Relaxed crystal structures

NaAg(NO2)2 (Fdd2), relaxed in r2SCAN:
{"group": "Fdd2", "cell": {"a": 7.517, "b": 11.021, "c": 10.604}, "sites": [["Na", "8a", 0, 0, 0], ["Ag", "8a", 0, 0, 0.4863], ["N", "8a", 0, 0, 0.2782], ["N", "8a", 0, 0, 0.7558], ["O", "16b", 0.0389, 0.4084, 0.1911], ["O", "16b", 0.0304, 0.094, 0.2156]]}

NaAg(NO2)2 (Cm), relaxed in r2SCAN:
{"group": "Cm", "cell": {"a": 6.486, "b": 5.544, "c": 7.413, "beta": 125}, "sites": [["Ag", "2a", 0, 0, 0], ["N", "2a", 0.4199, 0, 0.2372], ["O", "4b", 0.5455, 0.1912, 0.2995], ["Na", "2a", 0.9746, 0, 0.4911], ["N", "2a", 0.4597, 0, 0.702], ["O", "4b", 0.5887, 0.1898, 0.7708]]}

NaAg(NO2)2 (C2/m), relaxed in r2SCAN:
{"group": "C2/m", "cell": {"a": 6.253, "b": 5.595, "c": 7.618, "beta": 123.39}, "sites": [["Ag", "2a", 0, 0, 0], ["Na", "2c", 0, 0, 0.5], ["N", "4i", 0.4182, 0, 0.2214], ["O", "8j", 0.5445, 0.1896, 0.2848]]}

AgCu(NO2)2 (C2/m), relaxed in r2SCAN:
{"group": "C2/m", "cell": {"a": 6.219, "b": 5.402, "c": 7.596, "beta": 128.71}, "sites": [["Cu", "2a", 0, 0, 0], ["Ag", "2c", 0, 0, 0.5], ["N", "4i", 0.3913, 0, 0.1828], ["O", "8j", 0.5296, 0.1974, 0.2497]]}

Ag(NO2)2 (C2/m), relaxed in r2SCAN:
{"group": "C2/m", "cell": {"a": 10.2, "b": 10.199, "c": 4.617, "beta": 120.16}, "sites": [["Ag", "2a", 0, 0, 0], ["Ag", "2b", 0, 0.5, 0], ["N", "4i", 0.1998, 0, -0.0468], ["N", "4g", 0, 0.2108, 0], ["O", "4i", 0.3259, 0, 0.2068], ["O", "4i", 0.1849, 0, 0.6738], ["O", "8j", 0.0734, 0.2676, 0.267]]}

NaAg(NO2)2 (Cm), relaxed in r2SCAN:
{"group": "Cm", "cell": {"a": 7.93, "b": 3.45, "c": 7.835, "beta": 94.74}, "sites": [["Ag", "2a", 0, 0, 0], ["N", "2a", 0.197, 0, 0.2259], ["O", "2a", 0.1608, 0, 0.3794], ["O", "2a", 0.3509, 0, 0.2049], ["Na", "2a", 0.4851, 0, 0.4932], ["N", "2a", 0.7401, 0, 0.7163], ["O", "2a", 0.7218, 0, 0.8735], ["O", "2a", 0.8921, 0, 0.6815]]}

NaAg(NO2)2 (Pmm2), relaxed in r2SCAN:
{"group": "Pmm2", "cell": {"a": 3.531, "b": 5.577, "c": 5.419}, "sites": [["Ag", "1a", 0, 0, 0], ["N", "1a", 0, 0, 0.4541], ["O", "2g", 0, 0.1892, 0.5786], ["Na", "1d", 0.5, 0.5, 0.5096], ["N", "1d", 0.5, 0.5, 0.9732], ["O", "2h", 0.5, 0.689, 0.1006]]}
